Relaxed surfaces of RbTiSc4O2B8 (R-3m)

Miller indices refer to the conventional cell with roughly a = 3.1 Å, c = 60.9 Å. A slab's termination, or an adsorbate's site, needn't be the most stable one. Unless it was free, the lattice is the bulk crystal's, which may come from another functional.

A (0001) slab (16 B, 4 O, 2 Rb, 8 Sc and 2 Ti atoms), relaxed in r2SCAN+rVV10 with the first 22 atoms held:
32
Lattice="3.1257 0 0 0 5.4139 0 0 0 36.2215" pbc="T T F"
B 0 0 12.961
B 0 1.805 13.023
B 1.563 2.707 12.961
B 1.563 4.512 13.023
Sc 1.563 0.902 14.741
Sc 0 3.609 14.741
B 0 0 16.523
B 0 1.805 16.518
B 1.563 2.707 16.523
B 1.563 4.512 16.518
Ti 1.563 0.902 18.111
Ti 0 3.609 18.111
B 0 0 19.703
B 0 1.805 19.698
B 1.563 2.707 19.703
B 1.563 4.512 19.698
Sc 1.563 0.902 21.48
Sc 0 3.609 21.48
B 0 0 23.199
B 1.563 2.707 23.199
B 0 1.805 23.26
B 1.563 4.512 23.26
Rb 0 0.066 8.028
O 0 1.776 10.143
O 1.563 4.543 10.091
Sc 0 3.598 11.087
Sc 1.563 0.91 11.163
Sc 1.563 0.894 25.058
Sc 0 3.621 25.135
O 0 0.029 26.079
O 1.563 2.676 26.131
Rb 0 1.739 28.193

A (1 0 -1 10) slab (40 B, 10 O, 5 Rb, 20 Sc and 5 Ti atoms), relaxed in r2SCAN+rVV10:
80
Lattice="3.1257 0 0 0 22.2347 0 0 0 28.2763" pbc="T T F"
B 0 19.828 8.076
Sc 0 10.453 8.261
Rb 0 3.487 8.393
B 1.563 19.96 8.522
B 1.563 12.258 8.564
Sc 0 22.068 8.769
O 1.563 1.133 8.901
O 1.563 5.86 9.096
B 0 12.682 9.187
Ti 1.563 14.493 9.425
Sc 0 7.074 9.508
B 0 16.072 9.637
B 1.563 9.169 9.793
Sc 0 18.59 10.162
B 1.563 16.572 10.273
B 1.563 20.615 10.274
B 0 9.519 10.545
Sc 1.563 11.421 10.793
B 0 13.428 10.852
B 0 21.094 11.031
Sc 1.563 0.865 11.151
Rb 1.563 4.467 11.428
O 0 2.231 11.509
O 0 6.824 11.606
B 1.563 13.781 11.662
Ti 0 15.604 11.842
B 1.563 17.437 11.822
Sc 1.563 8.162 12.078
B 0 10.17 12.283
B 0 17.828 12.61
Sc 1.563 19.821 12.615
B 0 21.783 12.723
B 1.563 10.59 13.081
Sc 0 12.519 13.206
B 1.563 14.52 13.278
B 1.563 22.207 13.518
Sc 0 1.997 13.63
O 1.563 3.335 14.068
Rb 0 5.625 14.138
B 0 14.886 14.076
Ti 1.563 16.742 14.138
O 1.563 7.914 14.208
B 0 18.598 14.2
Sc 0 9.253 14.646
B 1.563 11.277 14.758
B 1.563 18.965 14.998
Sc 0 20.965 15.07
B 1.563 0.659 15.196
B 0 11.701 15.553
Sc 1.563 13.663 15.661
B 0 15.656 15.667
B 0 1.08 15.993
Sc 1.563 3.087 16.198
Ti 0 17.88 16.434
B 1.563 16.047 16.455
B 1.563 19.703 16.615
O 0 4.425 16.671
Rb 1.563 6.782 16.848
O 0 9.018 16.767
Sc 1.563 10.384 17.125
B 0 12.39 17.245
B 0 20.056 17.425
Sc 1.563 22.063 17.483
B 0 1.73 17.731
B 1.563 12.869 18.002
B 1.563 16.912 18.003
Sc 0 14.894 18.115
B 1.563 2.08 18.483
B 0 17.412 18.639
Sc 0 4.175 18.768
Ti 1.563 18.992 18.851
B 0 20.802 19.089
O 1.563 5.389 19.18
O 1.563 10.116 19.375
Sc 0 11.416 19.507
B 1.563 21.226 19.712
B 1.563 13.524 19.754
Rb 0 7.762 19.884
Sc 0 0.797 20.016
B 0 13.656 20.2

A (01-12) slab (32 B, 8 O, 4 Rb, 16 Sc and 4 Ti atoms), relaxed in r2SCAN+rVV10:
64
Lattice="3.1257 0 0 0 20.4014 0 0 0 28.7856" pbc="T T F"
Sc 0 3.375 8.191
Sc 0 6.807 8.522
B 1.563 1.763 9.033
B 1.563 4.973 9.261
O 1.563 7.884 9.274
Rb 0 10.322 9.397
B 0 1.552 9.762
B 0 5.009 10.128
Ti 1.563 20.312 10.537
Sc 1.563 3.221 10.927
B 0 14.9 10.95
Sc 1.563 6.703 11.167
B 0 18.865 11.201
O 1.563 11.723 11.255
B 1.563 14.887 11.364
B 0 1.362 11.578
B 0 4.778 11.966
Sc 0 12.725 12.024
B 1.563 18.594 11.963
O 0 7.631 12.143
B 1.563 1.268 12.454
Sc 0 16.691 12.513
B 1.563 4.765 12.866
Rb 1.563 9.669 12.928
Ti 0 20.005 13.139
B 1.563 14.702 13.225
Sc 0 2.926 13.58
B 1.563 18.263 13.701
Sc 0 6.464 13.926
O 0 11.761 13.922
B 0 14.685 14.094
B 1.563 1.062 14.217
B 0 18.142 14.569
B 1.563 4.519 14.692
O 1.563 7.443 14.864
Sc 1.563 12.74 14.859
B 0 0.941 15.085
Sc 1.563 16.278 15.206
B 0 4.502 15.56
Ti 1.563 19.601 15.646
Rb 0 9.535 15.858
B 0 14.44 15.92
Sc 1.563 2.513 16.272
B 0 17.937 16.332
O 1.563 11.573 16.642
B 0 0.61 16.822
Sc 1.563 6.479 16.761
B 1.563 14.427 16.819
B 1.563 17.842 17.207
B 0 4.317 17.421
O 0 7.481 17.531
B 1.563 0.34 17.585
Sc 0 12.501 17.619
B 1.563 4.304 17.835
Sc 0 15.984 17.858
Ti 0 19.294 18.248
B 1.563 14.195 18.657
B 1.563 17.653 19.024
Rb 1.563 8.882 19.389
O 0 11.321 19.511
B 0 14.231 19.524
B 0 17.442 19.752
Sc 1.563 12.397 20.263
Sc 1.563 15.829 20.594

A (1 0 -1 10) slab (40 B, 10 O, 5 Rb, 20 Sc and 5 Ti atoms), relaxed in r2SCAN+rVV10:
80
Lattice="3.1257 0 0 0 22.2347 0 0 0 30.3873" pbc="T T F"
B 0 16.406 8.422
B 1.563 16.62 8.836
Sc 0 18.783 8.84
B 1.563 20.585 9.161
Rb 1.563 4.481 9.485
B 0 21.009 9.809
Sc 1.563 0.73 9.895
O 0 2.104 10.055
O 0 6.884 10.152
Ti 0 15.649 10.49
B 1.563 17.476 10.481
Sc 1.563 8.117 10.579
B 0 10.159 10.932
B 0 17.822 11.296
Sc 1.563 19.798 11.404
B 1.563 10.59 11.469
B 0 21.755 11.464
Sc 0 12.527 11.662
B 1.563 14.543 11.844
B 1.563 22.218 12.232
Sc 0 1.976 12.257
Rb 0 5.538 12.514
O 1.563 3.3 12.637
B 0 14.874 12.641
O 1.563 7.89 12.673
Ti 1.563 16.733 12.778
B 0 18.56 12.92
Sc 0 9.244 13.103
B 1.563 11.31 13.224
B 1.563 18.936 13.727
Sc 0 20.931 13.785
B 1.563 0.661 13.896
B 0 11.712 14.008
Sc 1.563 13.628 14.154
B 0 15.641 14.25
B 0 1.071 14.686
Sc 1.563 3.073 14.797
B 1.563 16.004 15.054
O 0 4.423 15.163
Rb 1.563 6.723 15.194
O 0 9.024 15.224
Ti 0 17.841 15.194
B 1.563 19.678 15.333
Sc 1.563 10.374 15.591
B 0 12.376 15.701
B 0 20.04 16.137
Sc 1.563 22.054 16.233
B 0 1.734 16.379
B 1.563 12.785 16.491
Sc 0 14.75 16.603
B 1.563 16.745 16.66
B 1.563 2.136 17.163
Sc 0 4.203 17.284
B 0 17.121 17.468
Ti 1.563 18.948 17.609
O 1.563 5.556 17.714
O 1.563 10.147 17.75
B 0 20.807 17.747
Rb 0 7.909 17.873
Sc 0 11.471 18.13
B 1.563 13.463 18.155
B 1.563 21.138 18.543
Sc 0 0.919 18.726
B 1.563 2.856 18.919
B 0 13.926 18.923
Sc 1.563 15.883 18.983
B 0 17.859 19.091
B 0 3.287 19.456
Sc 1.563 5.33 19.809
B 1.563 18.205 19.906
Ti 0 20.032 19.897
O 0 6.562 20.235
O 0 11.342 20.333
Sc 1.563 12.716 20.492
B 0 14.672 20.579
Rb 1.563 8.966 20.903
B 1.563 15.096 21.226
Sc 0 16.898 21.547
B 1.563 19.061 21.551
B 0 19.276 21.965

A (10-14) slab (32 B, 8 O, 4 Rb, 16 Sc and 4 Ti atoms), relaxed in r2SCAN+rVV10:
64
Lattice="3.1257 0 0 0 20.6395 0 0 0 30.4046" pbc="T T F"
Sc 0 3.323 8.095
B 1.563 5.062 8.765
B 1.563 1.947 9.39
B 0 5.335 9.493
B 0 1.938 10.127
Sc 1.563 7.216 10.079
O 0 8.502 10.537
Rb 1.563 10.895 10.486
Sc 1.563 3.857 10.81
B 0 5.676 11.322
Ti 1.563 0.582 11.351
O 0 13.029 11.657
B 0 2.263 11.949
B 1.563 5.925 12.179
Sc 1.563 14.12 12.348
B 0 20.013 12.404
Sc 0 7.831 12.683
B 1.563 2.425 12.814
B 0 16 13.141
B 1.563 19.963 13.206
O 1.563 9.046 13.314
Sc 0 4.332 13.403
Rb 0 11.227 13.717
B 1.563 16.297 13.732
Ti 0 1.019 13.949
B 1.563 6.17 13.985
Sc 0 18.209 14.264
O 1.563 13.426 14.352
B 1.563 2.745 14.57
B 0 6.383 14.816
B 1.563 20.135 14.97
Sc 0 14.627 15.06
Sc 1.563 8.379 15.345
B 0 2.871 15.434
B 1.563 16.623 15.589
B 0 20.262 15.835
Sc 1.563 4.797 16.141
O 0 9.58 16.052
B 0 16.837 16.419
Ti 1.563 1.348 16.456
B 0 6.709 16.672
Rb 1.563 11.78 16.687
Sc 1.563 18.675 17.001
O 0 13.96 17.091
B 0 3.043 17.199
B 1.563 7.006 17.263
B 0 20.582 17.591
Sc 1.563 15.175 17.722
B 1.563 2.993 18.001
Sc 0 8.886 18.056
B 0 17.081 18.226
B 1.563 0.104 18.456
O 1.563 9.977 18.748
Ti 0 1.785 19.053
B 1.563 17.33 19.082
Sc 0 19.15 19.595
Rb 0 12.111 19.919
O 1.563 14.504 19.868
B 1.563 0.428 20.278
Sc 0 15.79 20.326
B 1.563 17.671 20.912
B 0 0.419 21.015
B 0 17.945 21.64
Sc 1.563 19.684 22.309

A (10-17) slab (32 B, 8 O, 4 Rb, 16 Sc and 4 Ti atoms), relaxed in r2SCAN+rVV10 with the first 25 atoms held:
64
Lattice="3.1257 0 0 -1.5629 21.2804 0 0 0 28.0468" pbc="T T F"
B 0 2.716 12.082
Sc 1.563 11.44 12.206
B 1.563 17.082 12.342
B 0 13.417 12.536
Ti 0 18.87 12.731
B 1.563 3.043 12.926
B 1.563 20.659 13.12
Sc 0 5.02 13.256
B 1.563 13.744 13.379
Sc 0 15.652 13.731
O 1.563 6.336 13.792
Rb 0 8.632 14.023
B 0 20.922 13.983
B 1.563 17.622 14.064
Sc 0 1.611 14.316
O 1.563 10.927 14.255
B 1.563 3.52 14.667
Sc 0 12.243 14.791
B 0 17.885 14.927
B 1.563 14.22 15.121
Ti 1.563 19.674 15.316
B 0 3.846 15.511
B 1.563 0.182 15.705
Sc 1.563 5.823 15.841
B 0 14.547 15.964
Rb 0 7.128 8.005
Sc 0 3.373 8.186
B 1.563 19.1 8.365
O 1.563 4.663 8.473
B 0 19.255 8.819
O 1.563 9.378 9.015
Sc 0 0.064 9.14
B 1.563 1.931 9.534
Sc 0 10.557 9.577
B 1.563 12.572 10.128
B 0 2.269 10.336
Ti 1.563 18.096 10.316
B 0 19.891 10.559
Sc 1.563 4.247 10.651
B 0 12.941 10.701
Sc 1.563 14.835 11.13
O 0 5.511 11.173
Rb 1.563 7.771 11.241
B 1.563 20.15 11.416
B 0 16.817 11.528
O 0 10.136 11.611
Sc 1.563 0.812 11.723
O 0 7.083 16.21
Sc 1.563 16.467 16.265
B 0 0.419 16.512
B 0 18.392 16.634
Sc 1.563 2.262 16.882
O 0 11.803 16.974
Rb 1.563 9.272 17.191
Sc 1.563 13.106 17.327
B 0 4.256 17.392
B 1.563 18.63 17.491
B 0 15.048 17.694
Ti 0 20.429 17.73
B 1.563 4.388 17.811
B 1.563 15.378 18.389
Sc 0 17.119 18.949
B 1.563 19.257 19.235
B 0 19.41 19.677

A (10-11) slab (32 B, 8 O, 4 Rb, 16 Sc and 4 Ti atoms), relaxed in r2SCAN+rVV10 with the first 28 atoms held:
64
Lattice="3.1257 0 0 -1.5629 20.3415 0 0 0 28.8984" pbc="T T F"
B 1.563 15.357 12.092
Rb 1.563 10.351 12.314
B 1.563 5.345 12.537
B 1.563 1.786 12.695
B 0 18.951 12.836
B 0 15.459 12.991
O 0 12.512 13.122
Sc 0 7.173 13.359
Sc 0 3.606 13.517
Ti 0 0.24 13.666
Sc 1.563 17.215 13.816
Sc 1.563 13.649 13.974
O 1.563 8.31 14.211
B 1.563 5.363 14.342
B 1.563 1.871 14.497
B 0 19.036 14.638
B 0 15.477 14.796
Rb 0 10.471 15.019
B 0 5.465 15.241
B 0 1.906 15.399
B 1.563 19.071 15.54
B 1.563 15.579 15.695
O 1.563 12.632 15.826
Sc 1.563 7.293 16.063
Sc 1.563 3.726 16.221
Ti 1.563 0.36 16.371
Sc 0 17.336 16.52
Sc 0 13.769 16.679
Sc 0 6.807 7.996
O 1.563 8.048 8.634
Rb 0 10.423 8.87
B 1.563 5.305 9.063
B 1.563 1.515 9.484
B 0 5.284 9.822
B 0 15.289 9.792
B 0 1.549 9.968
B 1.563 15.328 10.212
O 1.563 12.191 10.466
Sc 1.563 7.168 10.659
Sc 1.563 3.535 10.767
Ti 1.563 0.079 11.139
Sc 0 13.259 11.132
Sc 0 17.196 11.161
O 0 8.227 11.463
B 0 5.25 11.659
B 0 1.763 11.809
B 1.563 18.901 11.996
O 0 8.43 16.754
B 0 5.435 17.079
B 0 2.031 17.178
B 1.563 19.135 17.317
B 1.563 15.577 17.499
B 1.563 5.345 17.88
B 1.563 2.059 18.048
B 0 19.173 18.211
Rb 1.563 10.162 18.327
B 0 15.712 18.358
O 0 12.808 18.69
Ti 0 0.511 18.887
Sc 0 3.894 18.901
Sc 1.563 17.406 19.22
Sc 1.563 13.958 19.285
B 0 19.353 20.052
B 1.563 19.383 20.529
